Relaxed structures from a DFT study of NHN adsorbed on Ir(111)

They can include metastable forms and reference structures, such as a clean host or a free molecule. Learned potentials proposed many of the starting structures, and made any amorphous part.

A slab (HIr96N2), relaxed in rev-vdW-DF2 with the first 64 atoms held:
99
Lattice="10.9144 0 0 -5.4572 9.4522 0 0 0 27.5" pbc="T T F"
Ir 1.364 0.788 6
Ir 4.093 0.788 6
Ir 6.822 0.788 6
Ir 9.55 0.788 6
Ir 0 3.151 6
Ir 2.729 3.151 6
Ir 5.457 3.151 6
Ir 8.186 3.151 6
Ir -1.364 5.514 6
Ir 1.364 5.514 6
Ir 4.093 5.514 6
Ir 6.822 5.514 6
Ir -2.729 7.877 6
Ir 0 7.877 6
Ir 2.729 7.877 6
Ir 5.457 7.877 6
Ir 0 0 8.228
Ir 2.729 0 8.228
Ir 5.457 0 8.228
Ir 8.186 0 8.228
Ir -1.364 2.363 8.228
Ir 1.364 2.363 8.228
Ir 4.093 2.363 8.228
Ir 6.822 2.363 8.228
Ir -2.729 4.726 8.228
Ir 0 4.726 8.228
Ir 2.729 4.726 8.228
Ir 5.457 4.726 8.228
Ir -4.093 7.089 8.228
Ir -1.364 7.089 8.228
Ir 1.364 7.089 8.228
Ir 4.093 7.089 8.228
Ir 0 1.575 10.456
Ir 2.729 1.575 10.456
Ir 5.457 1.575 10.456
Ir 8.186 1.575 10.456
Ir -1.364 3.938 10.456
Ir 1.364 3.938 10.456
Ir 4.093 3.938 10.456
Ir 6.822 3.938 10.456
Ir -2.729 6.301 10.456
Ir 0 6.301 10.456
Ir 2.729 6.301 10.456
Ir 5.457 6.301 10.456
Ir -4.093 8.665 10.456
Ir -1.364 8.665 10.456
Ir 1.364 8.665 10.456
Ir 4.093 8.665 10.456
Ir 1.364 0.788 12.684
Ir 4.093 0.788 12.684
Ir 6.822 0.788 12.684
Ir 9.55 0.788 12.684
Ir 0 3.151 12.684
Ir 2.729 3.151 12.684
Ir 5.457 3.151 12.684
Ir 8.186 3.151 12.684
Ir -1.364 5.514 12.684
Ir 1.364 5.514 12.684
Ir 4.093 5.514 12.684
Ir 6.822 5.514 12.684
Ir -2.729 7.877 12.684
Ir 0 7.877 12.684
Ir 2.729 7.877 12.684
Ir 5.457 7.877 12.684
Ir 0 0.003 14.895
Ir 2.737 0 14.9
Ir 6.843 2.344 14.916
Ir 9.538 2.35 14.932
Ir 1.359 2.365 14.895
Ir 4.1 2.359 14.893
Ir -2.724 4.719 14.898
Ir 0.002 4.725 14.902
Ir 2.726 4.73 14.895
Ir 5.463 4.72 14.899
Ir -4.085 7.086 14.896
Ir -1.352 7.092 14.9
Ir 1.372 7.105 14.921
Ir 4.091 7.087 14.892
Ir 0.027 9.442 14.911
Ir 2.728 9.447 14.908
Ir 0.029 1.57 17.082
Ir 2.732 1.576 17.078
Ir 5.415 1.599 17.058
Ir 1.373 3.938 17.078
Ir 4.097 3.938 17.078
Ir -1.348 3.951 17.089
Ir 6.826 3.953 17.082
Ir -2.715 6.296 17.081
Ir 0.004 6.304 17.086
Ir 2.75 6.285 17.077
Ir 5.471 6.29 17.08
Ir 4.158 8.626 17.054
Ir -4.075 8.66 17.08
Ir -1.372 8.657 17.085
Ir 8.193 1.591 17.194
Ir 1.365 8.665 17.259
N 7.845 0.883 19.064
N 1.769 9.245 19.094
H 8.143 1.282 19.969

A slab (HIr96N2), relaxed in rev-vdW-DF2 with the first 64 atoms held:
99
Lattice="10.9144 0 0 -5.4572 9.4522 0 0 0 27.5" pbc="T T F"
Ir 1.364 0.788 6
Ir 4.093 0.788 6
Ir 6.822 0.788 6
Ir 9.55 0.788 6
Ir 0 3.151 6
Ir 2.729 3.151 6
Ir 5.457 3.151 6
Ir 8.186 3.151 6
Ir -1.364 5.514 6
Ir 1.364 5.514 6
Ir 4.093 5.514 6
Ir 6.822 5.514 6
Ir -2.729 7.877 6
Ir 0 7.877 6
Ir 2.729 7.877 6
Ir 5.457 7.877 6
Ir 0 0 8.228
Ir 2.729 0 8.228
Ir 5.457 0 8.228
Ir 8.186 0 8.228
Ir -1.364 2.363 8.228
Ir 1.364 2.363 8.228
Ir 4.093 2.363 8.228
Ir 6.822 2.363 8.228
Ir -2.729 4.726 8.228
Ir 0 4.726 8.228
Ir 2.729 4.726 8.228
Ir 5.457 4.726 8.228
Ir -4.093 7.089 8.228
Ir -1.364 7.089 8.228
Ir 1.364 7.089 8.228
Ir 4.093 7.089 8.228
Ir 0 1.575 10.456
Ir 2.729 1.575 10.456
Ir 5.457 1.575 10.456
Ir 8.186 1.575 10.456
Ir -1.364 3.938 10.456
Ir 1.364 3.938 10.456
Ir 4.093 3.938 10.456
Ir 6.822 3.938 10.456
Ir -2.729 6.301 10.456
Ir 0 6.301 10.456
Ir 2.729 6.301 10.456
Ir 5.457 6.301 10.456
Ir -4.093 8.665 10.456
Ir -1.364 8.665 10.456
Ir 1.364 8.665 10.456
Ir 4.093 8.665 10.456
Ir 1.364 0.788 12.684
Ir 4.093 0.788 12.684
Ir 6.822 0.788 12.684
Ir 9.55 0.788 12.684
Ir 0 3.151 12.684
Ir 2.729 3.151 12.684
Ir 5.457 3.151 12.684
Ir 8.186 3.151 12.684
Ir -1.364 5.514 12.684
Ir 1.364 5.514 12.684
Ir 4.093 5.514 12.684
Ir 6.822 5.514 12.684
Ir -2.729 7.877 12.684
Ir 0 7.877 12.684
Ir 2.729 7.877 12.684
Ir 5.457 7.877 12.684
Ir 2.739 0.013 14.916
Ir 5.46 0.021 14.92
Ir 1.374 2.359 14.907
Ir 4.093 2.365 14.891
Ir 6.81 2.354 14.902
Ir 9.548 2.361 14.897
Ir -0.001 4.725 14.888
Ir 2.731 4.717 14.901
Ir 5.445 4.707 14.919
Ir 8.174 4.718 14.892
Ir -1.365 7.093 14.892
Ir 1.362 7.089 14.903
Ir 4.096 7.08 14.897
Ir 6.819 7.087 14.901
Ir -5.452 9.448 14.894
Ir 2.731 9.447 14.894
Ir -0.012 1.565 17.082
Ir 8.225 1.563 17.077
Ir -1.367 3.939 17.077
Ir 6.85 3.943 17.074
Ir 1.319 3.958 17.066
Ir -2.726 6.294 17.08
Ir -0.004 6.293 17.077
Ir 2.741 6.294 17.083
Ir 5.46 6.29 17.084
Ir -1.352 8.628 17.073
Ir 1.394 8.623 17.085
Ir 4.11 8.649 17.081
Ir -4.083 8.659 17.082
Ir 5.555 1.519 17.171
Ir 2.665 1.585 17.159
Ir 4.089 3.933 17.189
N 3.702 2.681 18.724
N 4.731 1.897 18.968
H 4.541 1.178 19.684

A slab (HIr96N2), relaxed in rev-vdW-DF2 with the first 64 atoms held:
99
Lattice="10.9144 0 0 -5.4572 9.4522 0 0 0 27.5" pbc="T T F"
Ir 1.364 0.788 6
Ir 4.093 0.788 6
Ir 6.822 0.788 6
Ir 9.55 0.788 6
Ir 0 3.151 6
Ir 2.729 3.151 6
Ir 5.457 3.151 6
Ir 8.186 3.151 6
Ir -1.364 5.514 6
Ir 1.364 5.514 6
Ir 4.093 5.514 6
Ir 6.822 5.514 6
Ir -2.729 7.877 6
Ir 0 7.877 6
Ir 2.729 7.877 6
Ir 5.457 7.877 6
Ir 0 0 8.228
Ir 2.729 0 8.228
Ir 5.457 0 8.228
Ir 8.186 0 8.228
Ir -1.364 2.363 8.228
Ir 1.364 2.363 8.228
Ir 4.093 2.363 8.228
Ir 6.822 2.363 8.228
Ir -2.729 4.726 8.228
Ir 0 4.726 8.228
Ir 2.729 4.726 8.228
Ir 5.457 4.726 8.228
Ir -4.093 7.089 8.228
Ir -1.364 7.089 8.228
Ir 1.364 7.089 8.228
Ir 4.093 7.089 8.228
Ir 0 1.575 10.456
Ir 2.729 1.575 10.456
Ir 5.457 1.575 10.456
Ir 8.186 1.575 10.456
Ir -1.364 3.938 10.456
Ir 1.364 3.938 10.456
Ir 4.093 3.938 10.456
Ir 6.822 3.938 10.456
Ir -2.729 6.301 10.456
Ir 0 6.301 10.456
Ir 2.729 6.301 10.456
Ir 5.457 6.301 10.456
Ir -4.093 8.665 10.456
Ir -1.364 8.665 10.456
Ir 1.364 8.665 10.456
Ir 4.093 8.665 10.456
Ir 1.364 0.788 12.684
Ir 4.093 0.788 12.684
Ir 6.822 0.788 12.684
Ir 9.55 0.788 12.684
Ir 0 3.151 12.684
Ir 2.729 3.151 12.684
Ir 5.457 3.151 12.684
Ir 8.186 3.151 12.684
Ir -1.364 5.514 12.684
Ir 1.364 5.514 12.684
Ir 4.093 5.514 12.684
Ir 6.822 5.514 12.684
Ir -2.729 7.877 12.684
Ir 0 7.877 12.684
Ir 2.729 7.877 12.684
Ir 5.457 7.877 12.684
Ir -1.361 2.36 14.893
Ir 1.373 2.362 14.899
Ir 4.098 2.381 14.94
Ir 6.821 2.362 14.898
Ir -2.728 4.724 14.897
Ir 0.007 4.723 14.898
Ir 2.739 4.731 14.904
Ir 5.454 4.727 14.915
Ir -1.361 7.086 14.895
Ir 1.381 7.074 14.917
Ir 4.097 7.079 14.898
Ir 6.811 7.07 14.919
Ir -5.453 9.443 14.899
Ir -2.723 9.446 14.892
Ir 0.002 9.445 14.898
Ir 2.734 9.447 14.898
Ir 2.727 1.546 17.079
Ir 5.483 1.54 17.081
Ir 0.017 1.564 17.083
Ir 8.196 1.567 17.083
Ir -1.35 3.928 17.081
Ir 1.334 3.908 17.077
Ir 6.878 3.906 17.08
Ir -2.708 6.29 17.08
Ir 0.006 6.288 17.081
Ir 1.377 8.646 17.078
Ir -4.077 8.65 17.079
Ir -1.357 8.655 17.077
Ir 4.101 8.714 17.077
Ir 4.11 3.823 17.175
Ir 2.678 6.337 17.186
Ir 5.533 6.347 17.175
N 4.101 5.616 18.398
N 4.058 4.564 19.207
H 4.994 4.434 19.634

A slab (HIr96N2), relaxed in rev-vdW-DF2 with the first 64 atoms held:
99
Lattice="10.9144 0 0 -5.4572 9.4522 0 0 0 27.5" pbc="T T F"
Ir 1.364 0.788 6
Ir 4.093 0.788 6
Ir 6.822 0.788 6
Ir 9.55 0.788 6
Ir 0 3.151 6
Ir 2.729 3.151 6
Ir 5.457 3.151 6
Ir 8.186 3.151 6
Ir -1.364 5.514 6
Ir 1.364 5.514 6
Ir 4.093 5.514 6
Ir 6.822 5.514 6
Ir -2.729 7.877 6
Ir 0 7.877 6
Ir 2.729 7.877 6
Ir 5.457 7.877 6
Ir 0 0 8.228
Ir 2.729 0 8.228
Ir 5.457 0 8.228
Ir 8.186 0 8.228
Ir -1.364 2.363 8.228
Ir 1.364 2.363 8.228
Ir 4.093 2.363 8.228
Ir 6.822 2.363 8.228
Ir -2.729 4.726 8.228
Ir 0 4.726 8.228
Ir 2.729 4.726 8.228
Ir 5.457 4.726 8.228
Ir -4.093 7.089 8.228
Ir -1.364 7.089 8.228
Ir 1.364 7.089 8.228
Ir 4.093 7.089 8.228
Ir 0 1.575 10.456
Ir 2.729 1.575 10.456
Ir 5.457 1.575 10.456
Ir 8.186 1.575 10.456
Ir -1.364 3.938 10.456
Ir 1.364 3.938 10.456
Ir 4.093 3.938 10.456
Ir 6.822 3.938 10.456
Ir -2.729 6.301 10.456
Ir 0 6.301 10.456
Ir 2.729 6.301 10.456
Ir 5.457 6.301 10.456
Ir -4.093 8.665 10.456
Ir -1.364 8.665 10.456
Ir 1.364 8.665 10.456
Ir 4.093 8.665 10.456
Ir 1.364 0.788 12.684
Ir 4.093 0.788 12.684
Ir 6.822 0.788 12.684
Ir 9.55 0.788 12.684
Ir 0 3.151 12.684
Ir 2.729 3.151 12.684
Ir 5.457 3.151 12.684
Ir 8.186 3.151 12.684
Ir -1.364 5.514 12.684
Ir 1.364 5.514 12.684
Ir 4.093 5.514 12.684
Ir 6.822 5.514 12.684
Ir -2.729 7.877 12.684
Ir 0 7.877 12.684
Ir 2.729 7.877 12.684
Ir 5.457 7.877 12.684
Ir 10.909 0.002 14.887
Ir -1.36 2.378 14.918
Ir 1.365 2.369 14.906
Ir 4.094 2.357 14.894
Ir 6.829 2.361 14.898
Ir -2.705 4.71 14.924
Ir 0.002 4.727 14.887
Ir 2.714 4.712 14.918
Ir 5.455 4.719 14.903
Ir -1.359 7.079 14.901
Ir 1.354 7.074 14.917
Ir 4.079 7.077 14.889
Ir 6.822 7.078 14.889
Ir -2.731 9.449 14.901
Ir 0 9.444 14.896
Ir 2.724 9.451 14.901
Ir 0.013 1.504 17.061
Ir 2.756 1.542 17.086
Ir 5.473 1.564 17.083
Ir 8.189 1.565 17.082
Ir 1.429 3.909 17.149
Ir 4.112 3.925 17.083
Ir 6.813 3.923 17.084
Ir -2.788 6.332 17.063
Ir 2.754 6.302 17.077
Ir 5.45 6.299 17.078
Ir 4.093 8.65 17.076
Ir -4.098 8.654 17.074
Ir -1.362 8.674 17.081
Ir 1.368 8.655 17.082
Ir -1.389 3.947 17.236
Ir 0.005 6.332 17.172
N 0.188 4.087 18.746
N -0.538 5.225 18.76
H 0.079 3.492 19.58

A slab (HIr96N2), relaxed in rev-vdW-DF2 with the first 64 atoms held:
99
Lattice="10.9144 0 0 -5.4572 9.4522 0 0 0 27.5" pbc="T T F"
Ir 1.364 0.788 6
Ir 4.093 0.788 6
Ir 6.822 0.788 6
Ir 9.55 0.788 6
Ir 0 3.151 6
Ir 2.729 3.151 6
Ir 5.457 3.151 6
Ir 8.186 3.151 6
Ir -1.364 5.514 6
Ir 1.364 5.514 6
Ir 4.093 5.514 6
Ir 6.822 5.514 6
Ir -2.729 7.877 6
Ir 0 7.877 6
Ir 2.729 7.877 6
Ir 5.457 7.877 6
Ir 0 0 8.228
Ir 2.729 0 8.228
Ir 5.457 0 8.228
Ir 8.186 0 8.228
Ir -1.364 2.363 8.228
Ir 1.364 2.363 8.228
Ir 4.093 2.363 8.228
Ir 6.822 2.363 8.228
Ir -2.729 4.726 8.228
Ir 0 4.726 8.228
Ir 2.729 4.726 8.228
Ir 5.457 4.726 8.228
Ir -4.093 7.089 8.228
Ir -1.364 7.089 8.228
Ir 1.364 7.089 8.228
Ir 4.093 7.089 8.228
Ir 0 1.575 10.456
Ir 2.729 1.575 10.456
Ir 5.457 1.575 10.456
Ir 8.186 1.575 10.456
Ir -1.364 3.938 10.456
Ir 1.364 3.938 10.456
Ir 4.093 3.938 10.456
Ir 6.822 3.938 10.456
Ir -2.729 6.301 10.456
Ir 0 6.301 10.456
Ir 2.729 6.301 10.456
Ir 5.457 6.301 10.456
Ir -4.093 8.665 10.456
Ir -1.364 8.665 10.456
Ir 1.364 8.665 10.456
Ir 4.093 8.665 10.456
Ir 1.364 0.788 12.684
Ir 4.093 0.788 12.684
Ir 6.822 0.788 12.684
Ir 9.55 0.788 12.684
Ir 0 3.151 12.684
Ir 2.729 3.151 12.684
Ir 5.457 3.151 12.684
Ir 8.186 3.151 12.684
Ir -1.364 5.514 12.684
Ir 1.364 5.514 12.684
Ir 4.093 5.514 12.684
Ir 6.822 5.514 12.684
Ir -2.729 7.877 12.684
Ir 0 7.877 12.684
Ir 2.729 7.877 12.684
Ir 5.457 7.877 12.684
Ir 2.72 0.004 14.896
Ir 1.361 2.365 14.904
Ir 4.085 2.369 14.897
Ir 6.824 2.358 14.9
Ir 9.552 2.355 14.901
Ir -2.723 4.723 14.896
Ir 0.008 4.728 14.901
Ir 2.734 4.747 14.929
Ir 5.457 4.724 14.897
Ir -4.091 7.091 14.896
Ir -1.359 7.09 14.901
Ir 1.38 7.086 14.905
Ir 4.099 7.086 14.894
Ir 0.005 9.45 14.897
Ir 2.74 9.44 14.905
Ir 5.444 9.438 14.925
Ir -0.001 1.566 17.087
Ir 2.73 1.575 17.08
Ir 5.455 1.579 17.079
Ir 8.19 1.586 17.086
Ir -1.347 3.928 17.081
Ir 1.371 3.944 17.087
Ir 4.109 3.921 17.08
Ir 6.837 3.921 17.081
Ir -2.706 6.297 17.08
Ir -0.008 6.293 17.086
Ir 5.535 6.258 17.07
Ir -4.071 8.659 17.08
Ir -1.369 8.665 17.079
Ir 1.309 8.697 17.066
Ir 2.742 6.293 17.198
Ir 4.104 8.659 17.199
N 3.385 7.486 18.676
N 3.372 7.427 19.902
H 3.852 8.247 20.327
